Relaxed point defects in Sn2Te6Ca2Li2Mg (R3m)

Each is one defect in a periodic cell, named by the atoms that it adds and removes. Nearby atoms may have rearranged, and its site needn't be the most stable one. Unless it was free, the lattice is the bulk crystal's, which may come from another functional.

One interstitial H atom (Ca14HLi14Mg7Sn14Te42, charge +1), loosely relaxed in r2SCAN+rVV10:
92
Lattice="-8.9065 -7.7133 0 2.2266 -11.5699 0 -4.4533 -2.5711 21.8639" pbc="T T T"
Sn -2.234 -3.83 -0.002
H -7.431 -8.695 0.544
Te -6.675 -16.737 1.843
Te -4.429 -12.882 1.869
Te 0.039 -12.844 1.853
Te -2.201 -9.01 1.865
Te -4.433 -5.145 1.863
Te 0.008 -5.147 1.867
Te -6.628 -9.02 2.079
Mg -2.208 -14.164 3.476
Mg -6.696 -14.138 3.489
Mg -4.269 -10.421 3.535
Mg -8.942 -10.293 3.526
Mg 0.036 -10.287 3.497
Mg -2.224 -6.45 3.489
Mg -6.707 -6.362 3.503
Te -4.466 -7.764 5.045
Te -4.462 -15.427 5.078
Te -6.655 -11.579 5.069
Te -2.18 -11.613 5.103
Te -8.917 -7.717 5.109
Te 0.001 -7.728 5.08
Te -2.225 -3.872 5.076
Ca -6.691 -16.721 6.989
Ca -8.902 -12.87 6.972
Ca -4.457 -12.869 6.992
Ca 0.015 -12.881 7.006
Ca -6.686 -9.009 6.98
Ca -2.234 -9.01 6.974
Ca -4.463 -5.172 6.959
Te -8.92 -18.01 8.822
Te -6.689 -14.151 8.818
Te -2.232 -14.167 8.807
Te -8.905 -10.306 8.822
Te -4.458 -10.296 8.813
Te -6.686 -6.441 8.811
Te -2.236 -6.444 8.799
Li -8.919 -15.438 9.782
Li -4.461 -15.441 9.78
Li -6.68 -11.583 9.789
Li -2.236 -11.591 9.777
Li -8.914 -7.725 9.78
Li -4.46 -7.723 9.779
Li -2.233 -3.878 9.78
Li -8.935 -17.998 11.615
Li -6.709 -14.141 11.619
Li -2.253 -14.146 11.609
Li -8.933 -10.285 11.621
Li -4.482 -10.284 11.614
Li -6.705 -6.426 11.612
Li -2.254 -6.43 11.609
Te -8.937 -15.428 12.594
Te -4.481 -15.424 12.59
Te -6.709 -11.569 12.598
Te -2.257 -11.57 12.587
Te -8.93 -7.711 12.591
Te -4.479 -7.712 12.588
Te -2.254 -3.858 12.591
Ca -6.707 -16.703 14.424
Ca -8.94 -12.859 14.429
Ca -4.486 -12.851 14.432
Ca -11.175 -8.992 14.414
Ca -6.704 -8.994 14.428
Ca -2.264 -8.996 14.429
Ca -4.486 -5.139 14.426
Te -8.936 -17.996 16.307
Te -11.176 -14.14 16.324
Te -6.717 -14.138 16.316
Te -2.258 -14.129 16.317
Te -8.96 -10.27 16.302
Te -4.487 -10.281 16.319
Te -6.71 -6.421 16.322
Sn -2.237 -11.602 18.116
Sn -6.79 -11.547 18.105
Sn -4.482 -15.464 18.161
Sn -8.91 -15.414 18.174
Sn -11.175 -11.589 18.201
Sn -8.973 -7.709 18.183
Sn -4.46 -7.681 18.152
Te -11.145 -16.699 20.04
Te -6.692 -16.714 20.024
Te -8.932 -12.852 20.028
Te -4.533 -12.81 19.979
Te -11.154 -8.998 20.025
Te -6.715 -8.998 20.036
Te -4.47 -5.155 20.025
Sn -2.473 -13.996 21.707
Sn -8.896 -18.031 21.84
Sn -11.133 -14.289 21.809
Sn -6.73 -14.137 21.842
Sn -8.818 -10.232 21.837
Sn -4.481 -10.249 21.851

One interstitial H atom (Ca14HLi14Mg7Sn14Te42, charge -1), loosely relaxed in r2SCAN+rVV10:
92
Lattice="-8.9065 -7.7133 0 2.2266 -11.5699 0 -4.4533 -2.5711 21.8639" pbc="T T T"
Te -6.656 -16.731 1.88
Te -4.448 -12.859 1.885
Te 0.009 -12.863 1.886
Te -6.671 -8.995 1.885
Te -2.204 -9.005 1.9
Te 0.029 -5.154 1.879
Te -4.431 -5.135 1.884
Mg -6.663 -14.149 3.464
Mg -2.219 -14.14 3.468
Mg -8.896 -10.284 3.467
Mg -4.444 -10.289 3.467
Mg 0.019 -10.289 3.469
Mg -6.66 -6.427 3.468
Mg -2.209 -6.423 3.469
Te -4.449 -15.436 5.087
Te -6.673 -11.573 5.083
Te -2.217 -11.576 5.092
Te -8.904 -7.718 5.09
Te -4.438 -7.726 5.081
Te 0.014 -7.722 5.09
Te -2.215 -3.855 5.082
Ca -6.681 -16.727 6.983
Ca -8.904 -12.861 6.959
Ca -4.451 -12.862 6.959
Ca -0.002 -12.852 6.981
Ca -6.675 -9.003 6.959
Ca -2.211 -9.004 6.981
Ca -4.447 -5.15 6.95
Te -8.908 -18.005 8.849
Te -2.241 -14.166 8.798
Te -6.669 -14.142 8.797
Te -8.908 -10.301 8.798
Te -4.462 -10.284 8.795
Te -6.655 -6.441 8.797
Te -2.229 -6.413 8.799
Li -4.47 -15.455 9.799
Li -8.909 -15.424 9.759
Li -6.681 -11.576 9.779
Li -2.235 -11.587 9.756
Li -8.893 -7.72 9.755
Li -4.422 -7.722 9.797
Li -2.236 -3.839 9.799
Li -2.321 -14.217 11.61
Li -6.652 -14.119 11.599
Li -8.924 -10.339 11.601
Li -4.523 -10.252 11.596
Li -6.592 -6.455 11.607
Li -2.262 -6.329 11.61
Li -8.929 -17.999 11.888
Te -8.926 -15.246 12.481
Te -2.408 -11.663 12.478
Te -8.757 -7.801 12.478
Te -4.531 -15.5 12.627
Te -6.702 -11.575 12.592
Te -4.372 -7.724 12.62
Te -2.277 -3.772 12.623
H -8.928 -18.004 13.751
Ca -8.93 -20.254 14.343
Ca -6.979 -16.879 14.347
Ca -1.973 -9.159 14.35
Ca -4.507 -12.9 14.431
Ca -8.954 -12.809 14.436
Ca -6.638 -9.001 14.429
Ca -4.474 -5.141 14.453
Te -11.141 -14.19 16.293
Te -6.747 -14.186 16.29
Te -2.218 -14.097 16.29
Te -4.409 -10.295 16.288
Te -8.955 -10.219 16.285
Te -6.751 -6.415 16.291
Te -8.936 -17.997 16.66
Sn -4.454 -15.418 18.127
Sn -11.131 -11.596 18.123
Sn -6.689 -11.586 18.103
Sn -4.476 -7.733 18.128
Sn -8.893 -7.73 18.249
Sn -8.915 -15.417 18.255
Sn -2.248 -11.599 18.258
Te -6.649 -9.025 20.047
Te -4.459 -5.144 20.002
Te -11.156 -16.704 20.053
Te -6.661 -16.699 20.06
Te -4.507 -12.877 20.056
Te -8.909 -12.804 20.056
Te -11.133 -9.026 20.062
Sn -8.898 -17.997 21.845
Sn -2.241 -14.151 21.843
Sn -11.129 -14.124 21.839
Sn -6.661 -6.433 21.836
Sn -6.688 -14.125 21.856
Sn -8.891 -10.277 21.862
Sn -4.448 -10.291 21.86

One interstitial H atom (Ca14HLi14Mg7Sn14Te42, atomic moments summing to 0.6 μB), loosely relaxed in r2SCAN+rVV10:
92
Lattice="-8.9065 -7.7133 0 2.2266 -11.5699 0 -4.4533 -2.5711 21.8639" pbc="T T T"
Sn -6.673 -11.558 0.009
Sn -4.466 -7.735 0.009
H -7.762 -8.383 0.733
Te -6.635 -16.782 1.853
Te -4.419 -12.908 1.865
Te 0.07 -12.858 1.854
Te -2.178 -9.013 1.862
Te -4.427 -5.172 1.866
Te 0.022 -5.165 1.87
Te -6.406 -9.168 2.093
Mg -6.665 -14.158 3.475
Mg -2.198 -14.181 3.46
Mg -8.859 -10.304 3.488
Mg 0.049 -10.3 3.464
Mg -6.633 -6.465 3.488
Mg -2.21 -6.444 3.482
Mg -4.286 -10.388 3.578
Te -4.437 -15.453 5.079
Te -6.661 -11.629 5.123
Te -2.178 -11.614 5.105
Te -8.882 -7.736 5.089
Te -4.406 -7.723 5.129
Te 0.019 -7.74 5.079
Te -2.203 -3.867 5.079
Ca -6.668 -16.731 6.969
Ca -8.901 -12.885 6.978
Ca -4.443 -12.889 6.983
Ca 0.031 -12.882 6.986
Ca -6.663 -9.02 6.967
Ca -2.205 -9.015 6.983
Ca -4.437 -5.152 6.976
Te -8.898 -18.015 8.817
Te -6.678 -14.165 8.824
Te -2.218 -14.159 8.819
Te -8.894 -10.304 8.82
Te -4.448 -10.304 8.811
Te -6.674 -6.444 8.812
Te -2.218 -6.443 8.821
Li -8.905 -15.444 9.789
Li -4.451 -15.444 9.785
Li -6.674 -11.591 9.781
Li -2.225 -11.583 9.774
Li -8.9 -7.727 9.779
Li -4.452 -7.727 9.775
Li -2.221 -3.872 9.784
Li -8.941 -17.998 11.613
Li -6.712 -14.145 11.623
Li -2.262 -14.14 11.615
Li -8.94 -10.284 11.619
Li -4.495 -10.279 11.609
Li -6.711 -6.425 11.611
Li -2.256 -6.428 11.616
Te -8.942 -15.43 12.589
Te -4.485 -15.426 12.588
Te -6.718 -11.569 12.583
Te -2.275 -11.562 12.573
Te -8.943 -7.707 12.575
Te -4.488 -7.709 12.578
Te -2.267 -3.856 12.577
Ca -6.715 -16.71 14.425
Ca -8.957 -12.848 14.421
Ca -4.499 -12.847 14.426
Ca -11.195 -8.986 14.403
Ca -6.729 -8.99 14.419
Ca -2.274 -8.993 14.424
Ca -4.493 -5.144 14.431
Te -8.953 -17.994 16.292
Te -11.174 -14.146 16.303
Te -6.735 -14.131 16.284
Te -2.276 -14.136 16.291
Te -9.001 -10.254 16.263
Te -4.51 -10.269 16.29
Te -6.722 -6.428 16.306
Sn -6.763 -11.547 18.138
Sn -8.947 -15.434 18.182
Sn -4.499 -15.43 18.161
Sn -11.186 -11.562 18.182
Sn -2.266 -11.555 18.169
Sn -8.97 -7.727 18.185
Sn -4.49 -7.703 18.195
Te -4.643 -12.771 19.871
Te -11.143 -16.713 20.028
Te -6.693 -16.717 20.021
Te -8.937 -12.857 20.015
Te -11.188 -9.011 20.021
Te -6.704 -9.002 20.031
Te -4.481 -5.116 20.028
Sn -2.477 -14.001 21.702
Sn -8.908 -18.002 21.844
Sn -6.723 -14.128 21.825
Sn -4.477 -10.26 21.839
Sn -6.686 -6.426 21.833
